Relaxed crystal structures

Cd2P3Cl (C2/c), relaxed in PBE:
{"group": "C2/c", "cell": {"a": 8.098, "b": 9.147, "c": 7.659, "beta": 100.35}, "sites": [["Cd", "8f", 0.2415, 0.1526, 0.2839], ["P", "4e", 0, 0.8044, 0.25], ["P", "8f", 0.1155, 0.0455, 0.9644], ["Cl", "4e", 0, 0.3625, 0.25]]}

KMnP (P4/nmm), relaxed in PBE:
{"group": "P4/nmm", "origin": 2, "cell": {"a": 3.961, "c": 10.625}, "sites": [["Mn", "2a", 0.75, 0.25, 0], ["K", "2c", 0.25, 0.25, 0.7163], ["P", "2c", 0.25, 0.25, 0.1209]]}

Na3AlP2 (Ibam), relaxed in PBE:
{"group": "Ibam", "cell": {"a": 13.237, "b": 6.833, "c": 6.065}, "sites": [["Al", "4a", 0, 0, 0.25], ["Na", "4b", 0.5, 0, 0.25], ["Na", "8j", 0.3075, 0.317, 0], ["P", "8j", 0.1008, 0.1972, 0]]}

K3Cu3P2 (R-3m), relaxed in PBE:
{"group": "R-3m", "cell": {"a": 5.766, "c": 19.969}, "sites": [["Cu", "9e", 0.5, 0, 0], ["K", "3b", 0, 0, 0.5], ["K", "6c", 0, 0, 0.0916], ["P", "6c", 0, 0, 0.2572]]}
